Relaxed structures from a DFT study of Nb on Mo's site beside N on S's site in free-standing monolayer 2H-MoS2

They can include metastable forms and reference structures, such as a clean host or a free molecule. Learned potentials proposed many of the starting structures, and made any amorphous part.

A slab (Mo35NNbS71, charge +2), relaxed in r2SCAN+rVV10:
108
Lattice="19.0338 0 0 -9.5169 16.4837 0 0 0 19" pbc="T T F"
S 7.748 15.491 7.733
S 15.824 1.877 7.94
S 6.288 12.755 7.929
S -7.813 15.526 7.912
S 4.682 15.556 7.94
S 6.391 1.842 8.011
S 9.539 1.835 8.006
S 12.681 1.847 7.993
S 0.019 1.894 8.011
S 3.222 1.882 8.036
S -1.612 4.572 8.012
S 4.787 4.614 8.018
S 7.965 4.598 8.011
S 11.125 4.597 8.023
S 14.279 4.6 8.037
S 3.166 7.305 8.037
S 6.361 7.337 8.01
S 9.546 7.338 8.024
S 1.554 10.037 8.027
S 4.731 10.039 7.992
S 7.947 10.059 7.994
S 11.13 10.072 8.04
S -6.36 12.815 8.045
S -0.035 12.798 8.025
S 3.125 12.788 7.979
S 9.549 12.785 7.961
S -4.745 15.589 8.046
S -1.595 15.562 8.027
S 1.552 15.555 7.992
S 1.622 4.54 8.057
S -3.178 7.319 8.065
S -0.01 7.278 8.063
S 12.705 7.337 8.053
S -1.611 10.05 8.059
S -4.768 10.074 8.07
S -3.201 12.817 8.056
Nb 9.389 16.264 9.291
Mo 15.823 -0.001 9.447
Mo 7.896 13.689 9.444
Mo 17.411 2.73 9.499
Mo 6.328 10.967 9.528
Mo 4.734 13.718 9.501
Mo 11.068 13.769 9.542
Mo 3.147 16.478 9.532
Mo 6.359 0.018 9.59
Mo 9.517 0.002 9.567
Mo 3.211 0.058 9.594
Mo 14.269 2.743 9.562
Mo 4.847 2.794 9.579
Mo 7.972 2.761 9.566
Mo 11.116 2.754 9.567
Mo 0.015 5.422 9.604
Mo 3.197 5.485 9.605
Mo 6.379 5.516 9.571
Mo 9.539 5.507 9.578
Mo 12.696 5.5 9.6
Mo 15.866 5.482 9.616
Mo -4.759 8.242 9.626
Mo -1.591 8.216 9.62
Mo 1.583 8.215 9.598
Mo 4.763 8.233 9.572
Mo 7.945 8.249 9.568
Mo 11.112 8.25 9.602
Mo -6.353 11.003 9.624
Mo -3.187 10.988 9.621
Mo -0.014 10.972 9.594
Mo 3.156 10.969 9.556
Mo 9.52 10.993 9.562
Mo -1.601 13.736 9.593
Mo 1.567 13.725 9.555
Mo -4.785 13.764 9.605
Mo 1.687 2.726 9.666
N 0.969 0.954 10.494
S 6.331 12.815 11.048
S 7.87 15.526 10.994
S 4.756 15.562 11.046
S 9.543 1.834 11.126
S 12.691 1.81 11.111
S 15.893 1.782 11.052
S 6.419 1.857 11.139
S -1.572 4.479 11.126
S 4.823 4.617 11.148
S 7.962 4.591 11.129
S 11.11 4.575 11.142
S 14.271 4.554 11.148
S 3.188 7.326 11.148
S 6.365 7.343 11.13
S 9.518 7.334 11.143
S 1.587 10.062 11.139
S 4.757 10.075 11.11
S 7.918 10.088 11.108
S -0.002 12.817 11.137
S 3.174 12.817 11.093
S -6.407 12.884 11.147
S 9.466 12.861 11.069
S -1.574 15.575 11.141
S 1.588 15.559 11.111
S 3.375 1.903 11.17
S 1.614 4.539 11.175
S -3.171 7.309 11.18
S 0.006 7.275 11.159
S 12.685 7.325 11.17
S -4.769 10.082 11.183
S -1.587 10.063 11.167
S 11.081 10.086 11.157
S -3.191 12.837 11.161
S -4.75 15.598 11.155
S -8.005 15.979 11.267

A slab (Mo35NNbS71, charge +2), relaxed in r2SCAN+rVV10:
108
Lattice="19.0338 0 0 -9.5169 16.4837 0 0 0 19" pbc="T T F"
S 15.746 1.763 7.753
S 9.484 1.831 7.938
S 12.622 1.827 7.889
S -1.591 4.639 7.892
S 11.098 4.607 7.942
S 14.258 4.634 7.91
S 3.149 12.797 7.941
S 6.35 12.81 7.944
S 1.542 15.545 7.925
S 4.715 15.526 7.9
S 7.928 15.526 7.893
S 6.331 1.839 7.978
S 0.01 1.875 7.969
S 3.164 1.873 8.001
S 1.64 4.591 7.984
S 4.797 4.589 7.962
S 7.946 4.594 7.954
S -3.189 7.309 7.988
S 0.015 7.299 8.001
S 3.198 7.354 7.961
S 6.372 7.351 7.956
S 9.536 7.353 7.968
S 12.696 7.355 7.986
S -1.6 10.039 8.001
S -4.761 10.063 8.012
S 1.575 10.057 7.974
S 4.768 10.088 7.952
S 7.952 10.092 7.97
S 11.116 10.09 7.997
S -6.349 12.819 8.009
S -3.196 12.805 8.001
S -0.03 12.794 7.969
S 9.531 12.829 7.989
S -7.919 15.556 7.957
S -4.783 15.578 8.005
S -1.619 15.555 7.968
Mo 17.198 2.764 9.317
Mo 15.823 0.004 9.423
Mo 14.239 2.754 9.41
Mo 6.336 0.007 9.539
Mo 4.769 2.777 9.545
Mo 7.931 2.76 9.514
Mo 11.081 2.754 9.477
Mo 15.861 5.449 9.493
Mo 3.247 5.54 9.53
Mo 6.376 5.518 9.515
Mo 9.527 5.511 9.513
Mo 12.689 5.501 9.514
Mo 1.601 8.232 9.54
Mo 4.785 8.269 9.514
Mo 7.948 8.261 9.523
Mo 11.109 8.253 9.546
Mo -0.006 10.969 9.538
Mo 3.171 10.983 9.514
Mo 6.348 10.999 9.515
Mo 9.522 11.002 9.545
Mo -1.599 13.727 9.536
Mo 1.569 13.724 9.501
Mo 4.743 13.723 9.483
Mo 7.913 13.737 9.517
Mo -0.018 16.48 9.5
Mo 3.142 16.475 9.454
Nb 9.485 16.48 9.482
Mo 3.157 0.048 9.553
Mo 1.63 2.839 9.608
Mo 0.051 5.472 9.556
Mo -1.579 8.191 9.553
Mo 14.281 8.227 9.568
Mo -6.341 10.99 9.569
Mo -3.176 10.971 9.563
Mo -7.932 13.746 9.561
Mo -4.771 13.741 9.562
N -0.268 2.999 10.468
S 12.679 1.831 11.002
S 15.794 1.805 10.957
S 14.28 4.533 11.03
S 1.582 15.57 11.041
S 4.735 15.573 11.005
S 7.871 15.607 11.049
S 6.362 1.846 11.088
S 9.52 1.833 11.054
S 3.171 1.868 11.116
S 4.824 4.615 11.093
S 7.953 4.592 11.073
S 11.102 4.568 11.057
S 1.741 4.697 11.122
S -3.154 7.24 11.093
S 0.02 7.299 11.105
S 6.367 7.35 11.075
S 9.519 7.331 11.087
S 12.682 7.311 11.102
S 3.225 7.371 11.088
S -1.58 10.04 11.105
S -4.755 10.061 11.126
S 1.595 10.072 11.087
S 4.768 10.093 11.075
S 7.928 10.088 11.087
S 11.097 10.079 11.113
S -6.352 12.828 11.123
S -3.173 12.819 11.109
S 0 12.815 11.081
S 3.165 12.824 11.057
S 6.322 12.832 11.065
S 9.495 12.839 11.095
S -7.956 15.614 11.105
S -4.768 15.592 11.105
S -1.584 15.571 11.082
S -1.25 4.214 11.247

A slab (Mo35NNbS71, charge +2, net moment 2 μB), relaxed in r2SCAN+rVV10:
108
Lattice="19.0338 0 0 -9.5169 16.4837 0 0 0 19" pbc="T T F"
S 7.738 15.484 7.743
S 15.801 1.829 7.887
S -1.584 4.661 7.948
S 6.288 12.745 7.928
S -7.798 15.51 7.901
S 4.658 15.533 7.929
S 6.386 1.844 8.013
S 9.527 1.833 7.996
S 12.664 1.839 7.967
S 0.027 1.891 8.001
S 4.781 4.611 8.028
S 7.956 4.597 8.01
S 11.116 4.594 8.005
S 14.273 4.605 7.992
S 0.004 7.31 8.047
S 3.168 7.3 8.044
S 6.356 7.332 8.015
S 9.539 7.336 8.016
S 12.7 7.345 8.03
S -3.179 7.352 8.032
S 1.559 10.045 8.027
S 4.729 10.033 7.997
S -1.607 10.069 8.046
S 7.943 10.054 7.994
S 11.129 10.072 8.032
S -6.352 12.812 8.04
S -3.198 12.825 8.049
S -0.036 12.803 8.022
S 3.121 12.782 7.98
S 9.548 12.779 7.958
S -4.744 15.594 8.044
S -1.598 15.565 8.024
S 1.543 15.551 7.986
S 3.219 1.885 8.051
S 1.629 4.535 8.065
S -4.768 10.086 8.054
Nb 9.427 16.257 9.271
Mo 17.388 2.804 9.387
Mo 7.898 13.69 9.44
Mo 6.274 16.455 9.43
Mo 11.111 2.75 9.549
Mo 14.282 2.732 9.507
Mo 6.326 10.962 9.529
Mo 4.732 13.709 9.498
Mo 11.074 13.758 9.538
Mo 3.141 16.482 9.519
Mo 3.218 0.049 9.606
Mo 6.359 0.018 9.591
Mo 9.515 0.003 9.563
Mo 4.847 2.791 9.589
Mo 7.971 2.761 9.565
Mo -3.174 5.499 9.558
Mo 0.017 5.456 9.582
Mo 3.193 5.482 9.615
Mo 6.376 5.513 9.577
Mo 9.539 5.505 9.569
Mo 12.7 5.501 9.567
Mo -4.759 8.249 9.603
Mo -1.59 8.233 9.599
Mo 1.584 8.225 9.599
Mo 4.763 8.23 9.579
Mo 7.945 8.245 9.568
Mo 11.11 8.246 9.589
Mo -6.351 11.002 9.615
Mo -3.187 10.994 9.611
Mo -0.013 10.98 9.59
Mo 3.156 10.97 9.56
Mo 9.521 10.988 9.558
Mo -1.6 13.74 9.59
Mo 1.563 13.725 9.554
Mo -4.781 13.766 9.601
Mo 1.678 2.712 9.678
N 1.041 0.881 10.484
S 15.92 1.789 10.999
S 6.335 12.814 11.045
S 7.876 15.538 10.971
S 4.742 15.553 11.036
S 9.548 1.836 11.12
S 12.71 1.823 11.083
S 6.422 1.854 11.143
S -1.578 4.49 11.08
S 14.287 4.55 11.099
S 7.967 4.59 11.128
S 11.122 4.574 11.12
S -3.172 7.305 11.147
S 0 7.294 11.147
S 6.367 7.341 11.135
S 9.523 7.329 11.136
S 12.691 7.318 11.147
S 1.584 10.069 11.141
S 4.757 10.073 11.115
S 7.921 10.085 11.108
S 11.085 10.079 11.148
S -0.005 12.821 11.136
S 3.171 12.817 11.094
S -6.4 12.878 11.145
S 9.469 12.855 11.065
S -1.572 15.577 11.139
S 1.587 15.564 11.105
S 3.376 1.904 11.185
S 1.589 4.54 11.17
S 4.82 4.615 11.157
S 3.183 7.327 11.154
S -4.767 10.079 11.171
S -1.591 10.068 11.157
S -3.19 12.837 11.156
S -4.74 15.594 11.16
S -7.969 15.903 11.257

A slab (Mo35NNbS71, charge +2), relaxed in r2SCAN+rVV10:
108
Lattice="19.0338 0 0 -9.5169 16.4837 0 0 0 19" pbc="T T F"
S 0.003 1.882 7.808
S 3.171 1.825 8.04
S 15.863 1.829 8.045
S -1.603 4.615 8.009
S 1.596 4.619 8.013
S 0.002 7.354 8.036
S -7.877 15.543 8.041
S 6.349 1.838 8.073
S 9.523 1.833 8.08
S 12.683 1.83 8.074
S 4.766 4.578 8.061
S 7.929 4.578 8.08
S 11.103 4.583 8.078
S 14.272 4.574 8.059
S -3.18 7.345 8.056
S 3.173 7.34 8.057
S 6.348 7.332 8.076
S 9.52 7.323 8.08
S 12.68 7.324 8.072
S -4.755 10.068 8.07
S -1.591 10.083 8.061
S 1.588 10.089 8.064
S 4.76 10.069 8.072
S 7.925 10.072 8.077
S 11.099 10.077 8.077
S -6.331 12.801 8.068
S -3.161 12.822 8.068
S 0.005 12.822 8.069
S 3.159 12.816 8.071
S 6.327 12.809 8.074
S 9.522 12.824 8.074
S 7.873 15.542 8.053
S -4.72 15.553 8.058
S -1.579 15.568 8.073
S 1.58 15.573 8.073
S 4.726 15.553 8.059
Mo -1.511 2.757 9.527
Mo 1.51 2.761 9.519
Mo 6.354 0.01 9.626
Nb 0.013 0.081 9.583
Mo 4.729 2.737 9.609
Mo 7.939 2.743 9.635
Mo 14.291 2.738 9.612
Mo 11.108 2.758 9.635
Mo -3.169 5.506 9.596
Mo -0.011 5.507 9.57
Mo 3.174 5.496 9.598
Mo 6.34 5.505 9.628
Mo 9.508 5.49 9.637
Mo 12.701 5.489 9.628
Mo -1.577 8.244 9.609
Mo 4.746 8.236 9.627
Mo 7.939 8.238 9.636
Mo 14.267 8.236 9.625
Mo 1.583 8.258 9.611
Mo 11.103 8.251 9.634
Mo -6.332 10.979 9.629
Mo -3.169 10.998 9.625
Mo -0.01 10.986 9.623
Mo 3.178 10.983 9.628
Mo 6.337 10.989 9.633
Mo 9.507 10.991 9.633
Mo -7.91 13.73 9.618
Mo -4.753 13.727 9.623
Mo -1.572 13.731 9.629
Mo 1.582 13.746 9.631
Mo 4.738 13.729 9.628
Mo 7.914 13.73 9.622
Mo -6.305 16.47 9.602
Mo -0.007 16.482 9.634
Mo 3.17 16.48 9.629
Mo 6.308 16.476 9.61
N -0.007 1.86 10.465
S 3.093 1.83 11.123
S 15.937 1.837 11.132
S -1.563 4.561 11.124
S 1.553 4.56 11.117
S 6.326 1.839 11.177
S 9.522 1.832 11.191
S 12.705 1.833 11.181
S 4.738 4.572 11.167
S 7.92 4.578 11.189
S 11.112 4.584 11.19
S 14.301 4.572 11.168
S -3.161 7.324 11.167
S 0.001 7.316 11.156
S 3.154 7.319 11.17
S 6.338 7.328 11.186
S 9.521 7.324 11.192
S 12.691 7.321 11.187
S -4.749 10.066 11.184
S -1.588 10.067 11.178
S 1.582 10.074 11.178
S 4.755 10.066 11.189
S 7.925 10.075 11.192
S 11.103 10.081 11.189
S -6.333 12.811 11.182
S -3.166 12.822 11.185
S 0.003 12.815 11.186
S 3.16 12.815 11.188
S 6.33 12.818 11.185
S 9.525 12.835 11.179
S -7.893 15.578 11.158
S -4.74 15.562 11.176
S -1.587 15.566 11.186
S 1.585 15.572 11.191
S 4.741 15.563 11.186
S 7.892 15.576 11.155

A slab (Mo35NNbS71), relaxed in r2SCAN+rVV10:
108
Lattice="19.0338 0 0 -9.5169 16.4837 0 0 0 19" pbc="T T F"
S 0 1.885 7.805
S 3.179 1.825 8.045
S 15.854 1.825 8.045
S -1.596 4.615 8.023
S 1.595 4.615 8.023
S 0 7.36 8.042
S -7.877 15.538 8.042
S 7.877 15.538 8.042
S 6.351 1.832 8.075
S 9.517 1.835 8.082
S 12.683 1.832 8.076
S 4.762 4.581 8.063
S 7.933 4.58 8.081
S 11.101 4.58 8.081
S 14.271 4.581 8.064
S -3.177 7.342 8.062
S 3.177 7.342 8.062
S 6.348 7.326 8.079
S 9.517 7.325 8.084
S 12.686 7.326 8.079
S -4.756 10.07 8.075
S -1.586 10.084 8.068
S 1.586 10.084 8.068
S 4.756 10.07 8.075
S 7.931 10.071 8.082
S 11.102 10.071 8.082
S -6.325 12.802 8.075
S -3.16 12.815 8.073
S 0 12.823 8.074
S 3.16 12.815 8.073
S 6.325 12.802 8.075
S 9.517 12.823 8.076
S -4.721 15.554 8.06
S -1.575 15.567 8.075
S 1.575 15.567 8.075
S 4.721 15.555 8.061
Mo -1.509 2.745 9.526
Mo 1.509 2.745 9.526
Mo 9.517 0.001 9.636
Nb 0 0.079 9.569
Mo 4.741 2.744 9.611
Mo 7.928 2.749 9.636
Mo 11.105 2.749 9.636
Mo 14.292 2.744 9.612
Mo -3.168 5.503 9.603
Mo 0 5.517 9.578
Mo 3.168 5.503 9.603
Mo 6.34 5.492 9.631
Mo 9.517 5.495 9.64
Mo 12.694 5.492 9.631
Mo -4.755 8.241 9.63
Mo -1.584 8.249 9.616
Mo 1.584 8.249 9.616
Mo 4.755 8.241 9.63
Mo 7.93 8.241 9.638
Mo 11.103 8.241 9.638
Mo -6.337 10.981 9.634
Mo -3.168 10.988 9.631
Mo 0 10.992 9.628
Mo 3.168 10.988 9.631
Mo 6.337 10.981 9.634
Mo 9.517 10.994 9.635
Mo -7.91 13.729 9.618
Mo -4.742 13.731 9.627
Mo -1.581 13.736 9.632
Mo 1.581 13.735 9.633
Mo 4.742 13.731 9.627
Mo 7.91 13.729 9.618
Mo -6.311 16.475 9.602
Mo -3.16 16.481 9.627
Mo 3.16 16.481 9.628
Mo 6.311 16.475 9.603
N 0 1.866 10.467
S 3.104 1.83 11.126
S 15.93 1.83 11.127
S -1.557 4.556 11.12
S 1.557 4.557 11.12
S -7.899 15.58 11.149
S 7.9 15.58 11.149
S 6.327 1.833 11.179
S 9.517 1.834 11.193
S 12.707 1.833 11.179
S 4.736 4.574 11.17
S 7.924 4.579 11.192
S 11.109 4.579 11.192
S 14.298 4.574 11.171
S -3.16 7.322 11.174
S 0 7.323 11.163
S 3.16 7.321 11.174
S 6.338 7.322 11.189
S 9.517 7.326 11.195
S 12.695 7.323 11.189
S -4.751 10.068 11.19
S -1.583 10.07 11.183
S 1.583 10.07 11.183
S 4.751 10.068 11.19
S 7.93 10.076 11.191
S 11.104 10.076 11.191
S -6.33 12.816 11.181
S -3.164 12.817 11.189
S 0 12.818 11.189
S 3.164 12.817 11.189
S 6.33 12.815 11.181
S 9.517 12.838 11.176
S -4.742 15.567 11.177
S -1.582 15.567 11.19
S 1.582 15.567 11.191
S 4.742 15.567 11.177

A slab (Mo35NNbS71, net moment 2 μB), relaxed in r2SCAN+rVV10:
108
Lattice="19.0338 0 0 -9.5169 16.4837 0 0 0 19" pbc="T T F"
S 0 1.88 7.812
S 3.168 1.835 8.035
S 15.866 1.835 8.035
S -1.598 4.614 8.001
S 1.598 4.613 8.002
S 0 7.351 8.036
S -7.886 15.544 8.019
S 7.885 15.543 8.017
S -4.731 15.557 8.049
S 4.731 15.557 8.049
S 6.347 1.834 8.065
S 9.517 1.833 8.074
S 12.686 1.834 8.065
S 4.765 4.58 8.055
S 7.932 4.579 8.075
S 11.102 4.579 8.075
S 14.268 4.58 8.055
S -3.177 7.338 8.053
S 3.177 7.338 8.053
S 6.348 7.327 8.071
S 9.517 7.323 8.076
S 12.686 7.327 8.071
S -4.757 10.071 8.067
S -1.587 10.083 8.059
S 1.587 10.083 8.06
S 4.756 10.07 8.067
S 7.929 10.069 8.073
S 11.105 10.069 8.073
S -6.336 12.808 8.065
S -3.164 12.819 8.065
S 0 12.823 8.065
S 3.164 12.819 8.065
S 6.336 12.807 8.065
S 9.517 12.813 8.06
S -1.581 15.57 8.069
S 1.581 15.569 8.069
Mo -1.51 2.765 9.519
Mo 1.512 2.763 9.519
Mo 6.347 0.003 9.62
Mo 9.517 0.001 9.628
Mo 12.687 0.003 9.619
Nb -0.001 0.081 9.554
Mo 4.74 2.745 9.604
Mo 7.928 2.747 9.629
Mo 11.106 2.746 9.629
Mo 14.293 2.745 9.604
Mo -3.168 5.496 9.595
Mo -0.001 5.5 9.567
Mo 3.168 5.496 9.595
Mo 6.34 5.495 9.624
Mo 9.517 5.493 9.633
Mo 12.694 5.495 9.623
Mo -4.755 8.24 9.622
Mo -1.584 8.247 9.607
Mo 1.585 8.246 9.607
Mo 4.754 8.24 9.622
Mo 7.931 8.24 9.631
Mo 11.103 8.24 9.631
Mo -6.338 10.984 9.625
Mo -3.171 10.989 9.622
Mo 0 10.99 9.619
Mo 3.171 10.989 9.622
Mo 6.338 10.983 9.625
Mo 9.517 10.989 9.625
Mo -4.751 13.735 9.618
Mo -1.583 13.736 9.624
Mo 1.582 13.736 9.624
Mo 4.75 13.734 9.618
Mo 7.929 13.73 9.608
Mo 11.105 13.729 9.608
Mo -6.321 16.471 9.592
Mo 6.322 16.469 9.592
N 0 1.855 10.498
S 3.091 1.836 11.118
S 15.943 1.837 11.117
S -1.556 4.553 11.125
S 1.555 4.553 11.125
S 6.323 1.835 11.174
S 9.517 1.832 11.186
S 12.711 1.835 11.174
S 4.737 4.572 11.164
S 7.923 4.578 11.185
S 11.111 4.578 11.185
S 14.296 4.572 11.163
S -3.159 7.317 11.166
S 0 7.312 11.15
S 3.159 7.317 11.166
S 6.338 7.324 11.183
S 9.517 7.324 11.188
S 12.695 7.324 11.183
S -4.753 10.069 11.181
S -1.584 10.069 11.174
S 1.584 10.069 11.174
S 4.752 10.069 11.181
S 7.928 10.076 11.183
S 11.105 10.076 11.183
S -6.343 12.823 11.172
S -3.17 12.82 11.179
S 0 12.818 11.181
S 3.169 12.82 11.179
S 6.343 12.823 11.172
S 9.517 12.83 11.171
S -7.914 15.588 11.156
S -4.755 15.569 11.17
S -1.588 15.57 11.18
S 1.588 15.569 11.18
S 4.755 15.569 11.17
S 7.913 15.587 11.157

A slab (Mo35NNbS71, charge +1, net moment 3 μB), relaxed in r2SCAN+rVV10:
108
Lattice="19.0338 0 0 -9.5169 16.4837 0 0 0 19" pbc="T T F"
S 0 1.881 7.81
S 3.171 1.834 8.038
S 15.862 1.835 8.037
S -1.599 4.616 8.005
S 1.598 4.616 8.004
S -0.001 7.354 8.037
S -7.892 15.541 8.034
S 7.891 15.541 8.033
S 6.348 1.834 8.066
S 9.516 1.834 8.074
S 12.684 1.834 8.066
S 4.766 4.581 8.055
S 7.932 4.578 8.075
S 11.1 4.578 8.075
S 14.267 4.582 8.055
S -3.178 7.34 8.055
S 3.177 7.34 8.054
S 6.348 7.325 8.069
S 9.516 7.323 8.078
S 12.685 7.326 8.07
S -4.758 10.071 8.07
S -1.588 10.085 8.059
S 1.586 10.085 8.059
S 4.756 10.071 8.069
S 7.931 10.067 8.073
S 11.102 10.067 8.074
S -6.327 12.802 8.061
S -3.166 12.82 8.068
S -0.001 12.825 8.067
S 3.164 12.82 8.067
S 6.326 12.802 8.06
S 9.516 12.819 8.072
S -4.733 15.56 8.052
S -1.58 15.57 8.069
S 1.578 15.57 8.069
S 4.732 15.561 8.051
Mo -1.509 2.763 9.521
Mo 1.507 2.764 9.521
Mo 6.348 0.003 9.622
Mo 9.516 0.002 9.63
Mo 12.684 0.002 9.622
Nb -0.001 0.111 9.57
Mo 4.742 2.744 9.607
Mo 7.929 2.747 9.631
Mo 11.103 2.747 9.631
Mo 14.291 2.744 9.606
Mo -3.172 5.498 9.596
Mo 0 5.502 9.569
Mo 3.17 5.498 9.596
Mo 6.339 5.495 9.625
Mo 9.517 5.492 9.634
Mo 12.693 5.495 9.625
Mo -4.757 8.238 9.624
Mo 1.583 8.25 9.608
Mo 4.756 8.238 9.623
Mo 7.927 8.239 9.632
Mo 11.105 8.239 9.633
Mo -1.584 8.25 9.609
Mo -3.17 10.99 9.625
Mo -0.001 10.992 9.621
Mo 3.168 10.99 9.624
Mo 6.343 10.983 9.627
Mo 9.516 10.99 9.629
Mo 12.69 10.983 9.628
Mo -7.9 13.716 9.616
Mo -4.754 13.736 9.621
Mo -1.583 13.739 9.627
Mo 1.582 13.739 9.626
Mo 4.753 13.736 9.62
Mo 7.899 13.716 9.615
Mo -6.32 16.473 9.598
Mo 6.32 16.474 9.597
N 0 1.879 10.515
S 3.096 1.84 11.121
S 15.937 1.84 11.121
S -1.557 4.555 11.125
S 1.556 4.556 11.126
S 6.326 1.835 11.178
S 9.516 1.833 11.189
S 12.707 1.835 11.177
S 4.738 4.575 11.166
S 7.924 4.578 11.187
S 11.109 4.578 11.187
S 14.295 4.574 11.166
S -3.16 7.319 11.167
S -0.001 7.315 11.153
S 3.159 7.319 11.167
S 6.338 7.322 11.187
S 9.516 7.324 11.19
S 12.695 7.322 11.187
S -4.753 10.068 11.183
S -1.583 10.071 11.178
S 1.582 10.071 11.177
S 4.751 10.068 11.182
S 7.929 10.072 11.188
S 11.103 10.071 11.188
S -6.331 12.815 11.185
S -3.17 12.821 11.182
S -0.001 12.819 11.183
S 3.168 12.821 11.181
S 6.33 12.815 11.184
S 9.516 12.833 11.169
S -7.918 15.583 11.16
S -4.754 15.571 11.176
S -1.587 15.57 11.185
S 1.586 15.57 11.185
S 4.753 15.571 11.174
S 7.917 15.583 11.159

A slab (Mo35NNbS71, charge +1, net moment 1 μB), relaxed in r2SCAN+rVV10:
108
Lattice="19.0338 0 0 -9.5169 16.4837 0 0 0 19" pbc="T T F"
S 0 1.885 7.806
S 3.172 1.828 8.044
S 15.859 1.829 8.043
S -1.6 4.618 8.015
S 1.598 4.62 8.014
S 0 7.357 8.037
S -7.875 15.542 8.041
S 7.874 15.541 8.04
S 6.351 1.835 8.072
S 9.517 1.834 8.078
S 12.682 1.834 8.073
S 4.765 4.579 8.06
S 7.931 4.58 8.078
S 11.102 4.581 8.078
S 14.269 4.579 8.061
S -3.177 7.343 8.058
S 3.176 7.343 8.057
S 6.35 7.327 8.074
S 9.517 7.323 8.08
S 12.683 7.327 8.074
S -4.756 10.068 8.07
S -1.588 10.085 8.062
S 1.587 10.086 8.062
S 4.756 10.069 8.07
S 7.929 10.071 8.077
S 11.104 10.071 8.077
S -6.329 12.803 8.073
S -3.16 12.817 8.069
S 0 12.822 8.068
S 3.158 12.817 8.068
S 6.328 12.804 8.073
S 9.517 12.819 8.072
S -4.72 15.552 8.057
S -1.577 15.569 8.072
S 1.577 15.569 8.072
S 4.721 15.553 8.058
Mo -1.51 2.756 9.525
Mo 1.508 2.76 9.525
Mo 6.354 0.002 9.626
Mo 9.516 0.001 9.634
Mo 12.679 0.001 9.626
Nb -0.001 0.075 9.571
Mo 4.737 2.741 9.61
Mo 7.931 2.749 9.634
Mo 11.103 2.75 9.635
Mo 14.295 2.741 9.61
Mo -3.17 5.502 9.599
Mo -0.001 5.512 9.572
Mo 3.171 5.502 9.598
Mo 6.339 5.496 9.628
Mo 9.516 5.493 9.637
Mo 12.694 5.495 9.629
Mo -4.756 8.24 9.627
Mo -1.583 8.25 9.611
Mo 4.755 8.24 9.626
Mo 7.932 8.241 9.635
Mo 11.102 8.241 9.635
Mo 1.582 8.251 9.611
Mo -6.335 10.98 9.631
Mo -3.171 10.989 9.627
Mo -0.001 10.99 9.624
Mo 3.17 10.989 9.627
Mo 6.336 10.981 9.631
Mo 9.516 10.991 9.631
Mo -7.915 13.731 9.617
Mo -4.744 13.73 9.624
Mo -1.579 13.736 9.629
Mo 1.579 13.736 9.629
Mo 4.742 13.73 9.625
Mo 7.915 13.731 9.617
Mo -6.305 16.47 9.603
Mo 6.308 16.473 9.603
N 0.003 1.859 10.463
S 3.098 1.831 11.125
S 15.935 1.833 11.127
S -1.559 4.561 11.12
S 1.559 4.564 11.121
S 6.329 1.836 11.178
S 9.517 1.833 11.193
S 12.704 1.834 11.179
S 4.737 4.573 11.168
S 7.922 4.58 11.191
S 11.11 4.58 11.191
S 14.297 4.573 11.168
S -3.159 7.323 11.17
S 0 7.32 11.159
S 3.159 7.323 11.17
S 6.34 7.324 11.188
S 9.517 7.324 11.194
S 12.693 7.324 11.188
S -4.751 10.066 11.188
S -1.584 10.071 11.18
S 1.583 10.071 11.18
S 4.751 10.066 11.188
S 7.927 10.075 11.19
S 11.105 10.076 11.189
S -6.333 12.815 11.178
S -3.163 12.818 11.186
S 0 12.816 11.187
S 3.162 12.817 11.187
S 6.332 12.816 11.178
S 9.517 12.833 11.176
S -7.896 15.581 11.152
S -4.739 15.563 11.179
S -1.585 15.568 11.188
S 1.583 15.569 11.189
S 4.741 15.564 11.178
S 7.896 15.579 11.152
